Relaxed surfaces of Pt2GaSbS2 (P21)

Miller indices refer to the conventional cell with roughly a = 6.0 Å, b = 6.0 Å, c = 6.0 Å, beta = 91.5°. A slab's termination, or an adsorbate's site, needn't be the most stable one. Unless it was free, the lattice is the bulk crystal's, which may come from another functional.

A (100) slab (4 Ga, 8 Pt, 8 S and 4 Sb atoms), relaxed in r2SCAN:
24
Lattice="6.0113 0 0 0 6.0486 0 0 0 24.8259" pbc="T T F"
S 2.218 2.374 7.098
S 5.198 0.831 7.199
Pt 3.044 0.14 7.872
Pt 6.007 2.934 7.923
Ga 3.656 3.677 8.449
Sb 0.686 5.339 8.466
Sb 3.78 0.73 10.203
Ga 0.757 2.325 10.283
Pt 3.039 3.067 10.891
Pt 0.091 5.993 10.938
S 5.361 3.665 11.575
S 2.35 5.259 11.568
S 5.356 0.624 13.258
S 2.355 2.218 13.25
Pt 0.034 2.816 13.935
Pt 3.096 5.939 13.888
Ga 3.763 3.558 14.543
Sb 0.775 5.152 14.623
Sb 3.691 0.544 16.36
Ga 0.651 2.206 16.377
Pt 3.001 2.949 16.903
Pt 0.038 5.743 16.954
S 2.192 5.051 17.627
S 5.223 3.509 17.727
